Relaxed point defects in SrCaU2O8 (R-3m)

Each is one defect in a periodic cell, named by the atoms that it adds and removes. Nearby atoms may have rearranged, and its site needn't be the most stable one. Unless it was free, the lattice is the bulk crystal's, which may come from another functional.

W in place of one Ca atom (Ca6O56Sr7U14W, charge +2), loosely relaxed in r2SCAN:
84
Lattice="-9.7438 3.3754 0 -1.9488 10.1261 0 -1.9488 -1.1251 -12.0576" pbc="T T T"
Sr -7.778 2.236 -12.042
O -3.898 0.066 -11.007
O -7.831 6.717 -11.005
O -3.847 6.734 -10.996
O -9.727 3.35 -10.893
O -5.871 3.403 -10.896
O -11.686 6.74 -10.922
O -9.697 10.133 -10.896
O -5.828 5.732 -9.52
O -7.713 8.941 -9.533
O -3.974 8.969 -9.528
O -3.902 2.332 -9.432
O -9.79 5.588 -9.444
O -11.617 8.966 -9.444
O -7.794 2.249 -9.313
U -11.689 6.753 -8.958
U -7.783 6.751 -9.01
U -3.9 6.77 -9.008
U -5.853 10.126 -9.015
U -9.764 3.382 -8.945
U -5.831 3.404 -8.941
U -9.727 10.104 -8.944
O -5.727 1.023 -8.385
O -2.053 1.047 -8.383
O -7.757 4.649 -8.385
O -3.908 4.656 -8.363
O -9.598 7.814 -8.36
O -5.842 7.892 -8.359
O -11.838 11.196 -8.377
O -5.835 3.345 -7.007
O -9.716 3.399 -7.013
O -1.946 3.379 -7.005
O -9.766 10.138 -7.007
O -7.387 6.969 -6.629
O -4.292 6.985 -6.63
O -5.841 9.691 -6.631
W -5.844 7.891 -6.203
Ca -1.911 1.152 -5.997
Ca -7.782 4.467 -5.985
Ca -3.887 4.462 -5.992
Ca -9.775 7.897 -5.992
Ca -11.658 11.272 -5.99
Ca -7.823 11.264 -5.988
O -3.888 2.229 -5.083
O -9.717 5.641 -5.085
O -11.711 9.012 -5.083
O -7.998 9.116 -5.061
O -3.665 9.139 -5.058
O -7.789 2.251 -5.045
O -5.833 5.353 -5.042
O -5.83 7.87 -4.399
O -1.929 1.16 -3.584
O -7.8 4.501 -3.562
O -3.867 4.471 -3.575
O -9.77 7.873 -3.585
O -11.679 11.241 -3.569
O -7.782 11.259 -3.57
U -3.875 2.225 -3.116
U -7.785 2.25 -3.07
U -5.839 5.523 -3.12
U -1.972 5.629 -3.114
U -9.726 5.653 -3.115
U -7.866 9.045 -3.129
U -3.806 9.048 -3.134
O -7.651 6.848 -2.73
O -4.042 6.822 -2.732
O -5.825 9.958 -2.737
O -5.832 3.344 -2.594
O -9.717 3.392 -2.602
O -1.941 3.376 -2.602
O -9.759 10.132 -2.598
O -3.886 2.194 -1.162
O -5.848 5.583 -1.157
O -9.693 5.676 -1.164
O -1.999 5.653 -1.162
O -7.809 9.015 -1.166
O -3.864 9.013 -1.171
O -9.724 12.378 -1.111
Sr -3.916 6.777 -0.051
Sr -5.827 10.091 -0.051
Sr -9.741 3.389 -0.029
Sr -1.953 3.402 -0.016
Sr -7.776 6.75 -0.029
Sr -9.727 10.121 -0.001

W in place of one Ca atom (Ca6O56Sr7U14W, charge +3, atomic moments summing to 1 μB), loosely relaxed in r2SCAN:
84
Lattice="-9.7438 3.3754 0 -1.9488 10.1261 0 -1.9488 -1.1251 -12.0576" pbc="T T T"
Sr -7.787 2.227 -12.035
Sr -9.742 5.609 -12.027
Sr -5.857 5.657 -12.003
Sr -11.692 9.005 -12.044
Sr -7.766 8.975 -12.002
Sr -3.909 8.996 -12.026
O -11.703 6.747 -10.952
O -3.888 0.041 -10.907
O -9.787 3.327 -10.902
O -5.851 3.428 -10.905
O -7.825 6.735 -10.897
O -3.874 6.733 -10.901
O -9.682 10.1 -10.905
O -7.792 2.247 -9.462
O -3.904 2.279 -9.465
O -9.766 5.602 -9.46
O -11.664 8.995 -9.464
O -5.861 5.79 -9.329
O -7.637 8.925 -9.333
O -4.036 8.903 -9.332
U -5.863 3.398 -8.952
U -11.696 6.75 -8.991
U -9.714 10.124 -8.952
U -3.895 0.1 -8.94
U -9.755 3.344 -8.949
U -7.879 6.7 -8.931
U -3.812 6.703 -8.938
O -5.867 1.149 -8.485
O -1.94 1.123 -8.494
O -7.81 4.463 -8.478
O -3.904 4.49 -8.498
O -9.747 7.884 -8.496
O -11.656 11.257 -8.482
O -5.85 7.873 -7.659
O -9.767 3.357 -6.976
O -5.848 3.398 -6.98
O -1.95 3.376 -7.017
O -8.013 6.615 -6.998
O -3.673 6.628 -7.005
O -9.72 10.113 -6.981
O -5.853 10.378 -7.005
Ca -5.851 1.159 -6.086
Ca -1.956 1.161 -6.087
Ca -7.828 4.474 -6.078
Ca -3.865 4.487 -6.09
Ca -9.772 7.853 -6.091
Ca -11.655 11.23 -6.079
W -5.85 7.874 -5.857
O -5.841 6.073 -5.406
O -7.411 8.771 -5.399
O -4.294 8.776 -5.404
O -7.793 2.247 -5.051
O -3.908 2.278 -5.045
O -9.765 5.605 -5.045
O -11.666 8.991 -5.042
O -1.979 0.999 -3.667
O -7.678 4.576 -3.678
O -4.017 4.599 -3.674
O -9.583 7.938 -3.69
O -5.847 7.869 -3.674
O -7.783 11.074 -3.703
O -11.814 11.304 -3.679
U -3.903 2.225 -3.122
U -7.802 2.256 -3.108
U -9.717 5.614 -3.121
U -1.972 5.652 -3.118
U -7.791 8.99 -3.055
U -5.833 5.644 -3.049
U -3.915 8.993 -3.048
O -1.939 3.39 -2.752
O -5.837 3.285 -2.645
O -9.69 3.416 -2.636
O -9.788 10.139 -2.62
O -7.72 6.789 -2.545
O -3.966 6.8 -2.528
O -5.865 10.033 -2.545
O -3.863 2.235 -1.179
O -9.757 5.648 -1.179
O -1.976 5.62 -1.177
O -9.746 12.381 -1.155
O -5.838 5.565 -1.077
O -7.826 9.013 -1.086
O -3.858 9.026 -1.07
Sr -1.959 3.39 -0.002

W in place of one Ca atom (Ca6O56Sr7U14W, charge +5, atomic moments summing to 0.9 μB), loosely relaxed in r2SCAN:
84
Lattice="-9.7438 3.3754 0 -1.9488 10.1261 0 -1.9488 -1.1251 -12.0576" pbc="T T T"
Sr -5.868 5.685 -12.051
Sr -7.775 2.234 -12.044
Sr -7.761 8.951 -12.05
Sr -3.919 8.991 -12.048
O -3.839 6.7 -11.003
O -3.906 0.077 -10.872
O -9.808 3.298 -10.877
O -5.845 3.477 -10.86
O -11.685 6.744 -10.944
O -7.859 6.716 -10.871
O -9.663 10.087 -10.906
O -7.827 2.225 -9.461
O -11.684 9.012 -9.509
O -3.883 2.341 -9.404
O -9.787 5.568 -9.41
O -5.806 5.988 -9.281
O -4.197 8.721 -9.301
O -7.571 8.906 -9.315
U -9.708 3.314 -8.951
U -3.788 6.684 -9.021
U -11.685 6.766 -9.009
U -9.716 10.138 -8.977
U -3.927 0.127 -8.931
U -5.853 3.392 -8.933
U -7.908 6.686 -8.926
O -1.917 1.038 -8.606
O -9.739 7.912 -8.578
O -5.875 1.157 -8.548
O -7.742 4.459 -8.533
O -11.727 11.22 -8.454
O -3.89 4.589 -8.449
O -6.106 8.039 -7.221
O -3.887 0.431 -7.063
O -1.919 3.342 -7.065
O -5.83 3.347 -7.004
O -9.692 3.369 -7.017
O -8.127 6.541 -7.048
O -9.727 10.127 -7.041
O -3.792 6.696 -6.737
Ca -1.895 1.143 -6.064
Ca -3.835 4.392 -6.029
Ca -7.783 4.464 -6.04
Ca -9.745 7.877 -6.013
Ca -11.57 11.255 -6.021
Ca -7.799 11.254 -5.995
W -5.212 7.51 -5.826
O -5.767 5.747 -5.352
O -3.973 8.884 -5.369
O -7.767 2.234 -5.034
O -3.872 2.255 -5.018
O -9.74 5.614 -5.035
O -11.655 8.977 -5.038
O -7.948 9.084 -5.034
O -5.82 7.863 -4.046
O -1.915 1.008 -3.672
O -7.695 4.524 -3.661
O -3.968 4.575 -3.623
O -11.808 11.308 -3.635
O -9.736 7.837 -3.534
O -7.755 11.259 -3.533
U -3.885 2.224 -3.086
U -7.773 2.261 -3.081
U -9.726 5.623 -3.108
U -5.852 5.57 -3.054
U -1.968 5.626 -3.112
U -7.842 9.018 -3.135
U -3.857 9.046 -3.079
O -2 3.333 -2.666
O -9.805 10.153 -2.659
O -9.702 3.397 -2.6
O -5.827 3.401 -2.572
O -7.631 6.748 -2.633
O -4.054 6.848 -2.605
O -5.765 9.978 -2.636
O -2.007 5.632 -1.181
O -9.737 5.652 -1.167
O -7.799 8.997 -1.194
O -3.886 2.19 -1.14
O -5.838 5.586 -1.071
O -3.854 9.037 -1.093
O -9.727 12.388 -1.137
Sr -9.723 10.12 -0.065
Sr -1.967 3.396 -0.03
Sr -7.79 6.723 -0.02

W in place of one Ca atom (Ca6O56Sr7U14W, charge +5, atomic moments summing to 0.9 μB), loosely relaxed in HSE06:
84
Lattice="-9.7438 3.3754 0 -1.9488 10.1261 0 -1.9488 -1.1251 -12.0576" pbc="T T T"
Sr -7.761 2.224 -12.053
Sr -5.879 5.702 -12.056
O -3.855 6.733 -11.001
O -3.913 0.063 -10.882
O -9.784 3.231 -10.855
O -11.712 6.794 -10.938
O -9.654 10.058 -10.878
O -5.843 3.494 -10.84
O -7.919 6.698 -10.845
O -7.799 2.195 -9.462
O -11.719 9.033 -9.523
O -3.882 2.337 -9.445
O -9.91 5.498 -9.438
O -5.802 6.084 -9.256
O -7.583 8.876 -9.284
O -4.159 8.746 -9.237
U -3.945 0.148 -8.978
U -9.65 3.243 -8.951
U -3.807 6.709 -9.031
U -11.743 6.842 -9.018
U -9.702 10.1 -8.972
U -5.853 3.38 -8.944
U -7.929 6.713 -8.927
O -5.856 1.142 -8.561
O -1.772 1.126 -8.624
O -7.742 4.473 -8.609
O -9.793 7.881 -8.603
O -3.93 4.604 -8.471
O -11.699 11.191 -8.441
O -3.813 0.452 -7.144
O -1.965 3.39 -7.096
O -8.143 6.546 -7.086
O -6.143 8.073 -7.101
O -9.705 10.095 -7.067
O -9.631 3.336 -7.042
O -5.845 3.331 -7.044
O -3.793 6.7 -6.745
Ca -1.865 1.143 -6.066
Ca -3.859 4.407 -6.026
Ca -7.759 4.483 -6.042
Ca -9.752 7.86 -6
Ca -11.568 11.248 -6.017
Ca -7.758 11.227 -6.002
W -5.195 7.509 -5.784
O -5.76 5.738 -5.315
O -3.952 8.89 -5.335
O -7.747 2.216 -5.002
O -3.876 2.259 -4.993
O -9.733 5.612 -5.018
O -11.648 8.978 -4.994
O -7.981 9.091 -4.983
O -5.822 7.87 -4.036
O -1.905 1 -3.68
O -7.681 4.523 -3.672
O -3.977 4.588 -3.613
O -11.834 11.322 -3.621
O -9.736 7.815 -3.498
O -7.736 11.252 -3.505
U -3.883 2.225 -3.086
U -7.758 2.266 -3.084
U -9.725 5.612 -3.114
U -1.979 5.625 -3.102
U -7.865 9.022 -3.121
U -3.855 9.053 -3.067
U -5.854 5.566 -3.031
O -2.018 3.325 -2.676
O -9.819 10.157 -2.667
O -9.683 3.413 -2.606
O -5.821 3.402 -2.573
O -7.607 6.731 -2.623
O -4.075 6.852 -2.596
O -5.737 9.959 -2.629
O -3.883 2.178 -1.165
O -2.024 5.631 -1.203
O -9.744 5.654 -1.195
O -7.817 8.998 -1.213
O -9.712 12.391 -1.17
O -5.841 5.571 -1.063
O -3.838 9.041 -1.097
Sr -9.748 10.142 -0.064
Sr -1.965 3.401 -0.047
Sr -7.817 6.697 -0.03
Sr -5.81 10.061 -0.011
Sr -1.96 10.11 -0.017

W in place of one Ca atom (Ca6O56Sr7U14W, charge +4), loosely relaxed in HSE06:
84
Lattice="-9.7438 3.3754 0 -1.9488 10.1261 0 -1.9488 -1.1251 -12.0576" pbc="T T T"
Sr -7.78 2.24 -12.028
Sr -5.86 5.699 -12.049
Sr -7.749 8.961 -12.04
Sr -3.921 8.972 -12.046
O -3.832 6.7 -11.04
O -3.897 0.061 -10.869
O -9.833 3.3 -10.861
O -11.685 6.745 -10.937
O -7.833 6.751 -10.877
O -9.67 10.085 -10.885
O -5.846 3.483 -10.848
O -7.844 2.238 -9.462
O -3.887 2.326 -9.451
O -9.753 5.601 -9.478
O -11.708 9.015 -9.527
O -5.76 6.016 -9.278
O -4.23 8.667 -9.282
O -7.631 8.913 -9.287
U -9.704 3.355 -8.955
U -11.678 6.737 -9.013
U -3.786 6.674 -9.048
U -9.729 10.128 -8.972
U -3.935 0.146 -8.943
U -5.848 3.387 -8.94
U -7.933 6.724 -8.948
O -1.901 1.031 -8.581
O -5.89 1.171 -8.557
O -7.718 4.482 -8.566
O -3.886 4.566 -8.454
O -9.804 7.907 -8.545
O -11.732 11.224 -8.459
O -3.908 0.399 -7.084
O -1.932 3.323 -7.082
O -8.143 6.558 -7.089
O -6.106 8.016 -7.148
O -9.733 10.133 -7.054
O -5.834 3.341 -7.026
O -9.658 3.393 -7.04
O -3.77 6.677 -6.712
Ca -1.916 1.111 -6.093
Ca -7.757 4.503 -6.062
Ca -3.843 4.389 -6.046
Ca -9.746 7.862 -6.037
Ca -7.793 11.243 -6.012
Ca -11.578 11.275 -6.039
W -5.18 7.488 -5.801
O -5.761 5.733 -5.315
O -3.956 8.886 -5.35
O -7.763 2.232 -4.998
O -3.881 2.259 -4.985
O -9.74 5.611 -5.006
O -11.634 8.969 -4.994
O -7.98 9.092 -4.987
O -5.809 7.869 -4.05
O -1.909 0.984 -3.679
O -7.68 4.531 -3.669
O -3.974 4.586 -3.614
O -11.836 11.323 -3.63
O -9.728 7.818 -3.488
O -7.748 11.259 -3.507
U -3.888 2.226 -3.081
U -7.766 2.271 -3.079
U -9.721 5.612 -3.111
U -1.97 5.619 -3.106
U -7.858 9.025 -3.125
U -3.859 9.05 -3.076
U -5.849 5.57 -3.034
O -2.015 3.315 -2.679
O -9.819 10.158 -2.667
O -9.682 3.41 -2.601
O -5.825 3.406 -2.571
O -7.588 6.741 -2.625
O -4.069 6.852 -2.597
O -5.75 9.966 -2.635
O -3.89 2.19 -1.161
O -2.013 5.615 -1.209
O -9.725 5.66 -1.199
O -7.807 9.008 -1.217
O -9.713 12.388 -1.166
O -5.83 5.574 -1.067
O -3.846 9.046 -1.11
Sr -1.959 3.387 -0.016
Sr -7.773 6.727 -0.008
Sr -9.734 10.123 -0.048

W in place of one Ca atom (Ca6O56Sr7U14W, charge +3, atomic moments summing to 1 μB), loosely relaxed in HSE06:
84
Lattice="-9.7438 3.3754 0 -1.9488 10.1261 0 -1.9488 -1.1251 -12.0576" pbc="T T T"
Sr -7.786 2.221 -12.03
Sr -3.914 2.277 -12.048
Sr -9.741 5.604 -12.023
Sr -5.877 5.67 -12.002
Sr -11.691 8.998 -12.039
Sr -7.759 8.963 -12.001
Sr -3.916 8.992 -12.018
O -3.886 0.054 -10.894
O -9.797 3.32 -10.875
O -5.852 3.44 -10.886
O -11.704 6.744 -10.928
O -7.836 6.733 -10.88
O -3.87 6.725 -10.886
O -9.673 10.095 -10.882
O -7.791 2.249 -9.473
O -3.906 2.274 -9.469
O -9.76 5.609 -9.457
O -11.667 8.997 -9.466
O -5.864 5.818 -9.312
O -7.61 8.91 -9.318
O -4.06 8.888 -9.319
U -3.892 0.114 -8.953
U -5.865 3.393 -8.958
U -11.694 6.749 -8.993
U -9.717 10.13 -8.956
U -9.749 3.346 -8.948
U -7.889 6.698 -8.94
U -3.803 6.696 -8.949
O -5.881 1.146 -8.51
O -1.925 1.125 -8.514
O -7.801 4.454 -8.498
O -3.907 4.478 -8.518
O -9.751 7.896 -8.511
O -11.65 11.27 -8.503
O -5.848 7.873 -7.57
O -3.897 0.298 -7.055
O -3.632 6.609 -7.052
O -9.751 3.363 -7.001
O -5.85 3.379 -7.014
O -1.946 3.374 -7.042
O -8.042 6.6 -7.038
O -9.735 10.127 -7.01
Ca -5.851 1.135 -6.098
Ca -1.952 1.153 -6.092
Ca -7.795 4.486 -6.096
Ca -3.883 4.492 -6.107
Ca -9.755 7.867 -6.106
Ca -11.67 11.238 -6.08
W -5.862 7.871 -5.798
O -5.822 6.067 -5.405
O -7.417 8.79 -5.401
O -4.305 8.779 -5.388
O -7.798 2.252 -5
O -3.917 2.263 -5.01
O -9.739 5.603 -4.996
O -11.667 8.99 -5.002
O -7.558 4.628 -3.711
O -4.069 4.594 -3.704
O -5.911 7.844 -3.671
O -9.537 7.958 -3.695
O -7.803 11.051 -3.711
O -1.975 1.034 -3.631
O -11.802 11.284 -3.637
U -3.9 2.219 -3.122
U -9.714 5.633 -3.109
U -1.979 5.662 -3.112
U -9.737 12.347 -3.091
U -5.834 5.624 -3.05
U -7.801 8.992 -3.042
U -3.922 9.008 -3.035
O -1.939 3.439 -2.786
O -9.6 3.465 -2.681
O -5.828 3.248 -2.618
O -5.916 10.028 -2.553
O -9.789 10.129 -2.597
O -4.031 6.747 -2.549
O -7.731 6.776 -2.51
O -3.839 2.23 -1.213
O -2 5.631 -1.204
O -9.784 5.661 -1.206
O -9.747 12.366 -1.172
O -5.853 5.539 -1.088
O -7.835 9.01 -1.086
O -3.85 9.032 -1.057
